Relaxed crystal structures

AgF2 (Pbcn), relaxed in r2SCAN+rVV10:
{"group": "Pbcn", "cell": {"a": 5.451, "b": 9.987, "c": 5.693}, "sites": [["Ag", "8d", 0.1975, 0.1299, 0.0451], ["F", "4c", 0, 0.2737, 0.25], ["F", "4c", 0, 0.7997, 0.25], ["F", "8d", 0.2145, 0.4533, 0.8704]]}

Ag6ScF12 (R-3), relaxed in r2SCAN+rVV10:
{"group": "R-3", "cell": {"a": 10.092, "c": 9.326}, "sites": [["Ag", "18f", 0.0445, 0.252, 0.6515], ["Sc", "3a", 0, 0, 0], ["F", "18f", 0.0172, 0.2322, 0.4016], ["F", "18f", 0.0437, 0.185, 0.8826]]}

Cs3Ag2F6 (I4/mmm), relaxed in r2SCAN+rVV10:
{"group": "I4/mmm", "cell": {"a": 4.361, "c": 23.769}, "sites": [["Cs", "2a", 0, 0, 0], ["Cs", "4e", 0, 0, 0.1852], ["Ag", "4e", 0, 0, 0.4051], ["F", "4e", 0, 0, 0.3068], ["F", "8g", 0, 0.5, 0.0858]]}

Cs3Ag2F6 (C2/c), relaxed in r2SCAN+rVV10:
{"group": "C2/c", "cell": {"a": 10.073, "b": 10.922, "c": 8.183, "beta": 92.55}, "sites": [["Cs", "8f", 0.3101, 0.0698, 0.6174], ["Cs", "4e", 0, 0.1129, 0.25], ["Ag", "4c", 0.25, 0.25, 0], ["Ag", "4e", 0, 0.7265, 0.25], ["F", "8f", 0.2885, 0.1778, 0.2936], ["F", "8f", 0.423, 0.1555, 0.9426], ["F", "8f", 0.3737, 0.3974, 0.0836]]}

Cs3Ag2F6 (C2/c), relaxed in HSE06+D3:
{"group": "C2/c", "cell": {"a": 10.098, "b": 10.966, "c": 8.245, "beta": 92.42}, "sites": [["Cs", "8f", 0.3116, 0.0717, 0.6164], ["Cs", "4e", 0, 0.1099, 0.25], ["Ag", "4c", 0.25, 0.25, 0], ["Ag", "4e", 0, 0.7262, 0.25], ["F", "8f", 0.2885, 0.1759, 0.2944], ["F", "8f", 0.4208, 0.1557, 0.9415], ["F", "8f", 0.3725, 0.3964, 0.0801]]}

Ag3InF7 (Cm), relaxed in r2SCAN+rVV10:
{"group": "Cm", "cell": {"a": 7.83, "b": 7.585, "c": 6.657, "beta": 128.96}, "sites": [["Ag", "2a", 0, 0, 0], ["Ag", "4b", 0.0417, 0.2466, 0.5378], ["In", "2a", 0.5215, 0, 0.0643], ["F", "2a", 0.1682, 0, 0.804], ["F", "2a", 0.4271, 0, 0.3252], ["F", "2a", 0.8473, 0, 0.2042], ["F", "4b", 0.1319, 0.263, 0.2776], ["F", "4b", 0.4537, 0.193, 0.7917]]}

Ag3InF7 (C2/c), relaxed in r2SCAN+rVV10:
{"group": "I2/a", "cell": {"a": 10.783, "b": 8.04, "c": 7.586, "beta": 91.47}, "sites": [["Ag", "4a", 0, 0, 0], ["Ag", "4c", 0.25, 0.75, 0.25], ["Ag", "4d", 0.25, 0.25, 0.25], ["In", "4b", 0, 0.5, 0], ["F", "4e", 0.25, 0.1512, 0], ["F", "8f", 0.4338, 0.7385, 0.0499], ["F", "8f", 0.3873, 0.4355, 0.2078], ["F", "8f", 0.364, 0.5019, 0.8038]]}

Ag6SbF12 (R-3), relaxed in r2SCAN+rVV10:
{"group": "R-3", "cell": {"a": 10.131, "c": 9.877}, "sites": [["Ag", "18f", 0.0327, 0.2406, 0.6394], ["Sb", "3a", 0, 0, 0], ["F", "18f", 0.0173, 0.2326, 0.3954], ["F", "18f", 0.0695, 0.1762, 0.8893]]}

Ag3MnF7 (Cm), relaxed in r2SCAN+rVV10:
{"group": "Cm", "cell": {"a": 7.59, "b": 7.526, "c": 5.699, "beta": 116.13}, "sites": [["Ag", "2a", 0, 0, 0], ["Ag", "4b", -0.0091, 0.2357, 0.6029], ["Mn", "2a", 0.5029, 0, 0.095], ["F", "2a", 0.365, 0, 0.2855], ["F", "2a", 0.6312, 0, 0.8865], ["F", "2a", 1.035, 0, 0.4076], ["F", "4b", 0.1591, 0.3284, 0.3003], ["F", "4b", 0.3413, 0.1741, 0.8844]]}

Ag3MnF7 (P4/mbm), relaxed in r2SCAN+rVV10:
{"group": "P4/mbm", "cell": {"a": 7.32, "c": 5.262}, "sites": [["Ag", "2a", 0, 0, 0], ["Ag", "4h", 0.1896, 0.6896, 0.5], ["Mn", "2d", 0, 0.5, 0], ["F", "2b", 0, 0, 0.5], ["F", "4g", 0.1737, 0.6737, 0], ["F", "8k", 0.6195, 0.1195, 0.2499]]}

Ag3MnF7 (P4/mnc), relaxed in r2SCAN+rVV10:
{"group": "P4/mnc", "cell": {"a": 7.52, "c": 10.211}, "sites": [["Ag", "2a", 0, 0, 0], ["Ag", "2b", 0, 0, 0.5], ["Ag", "8g", 0.2064, 0.7064, 0.25], ["Mn", "4c", 0, 0.5, 0], ["F", "4e", 0, 0, 0.2315], ["F", "8h", 0.2154, 0.6095, 0], ["F", "16i", 0.07, 0.3448, 0.1249]]}
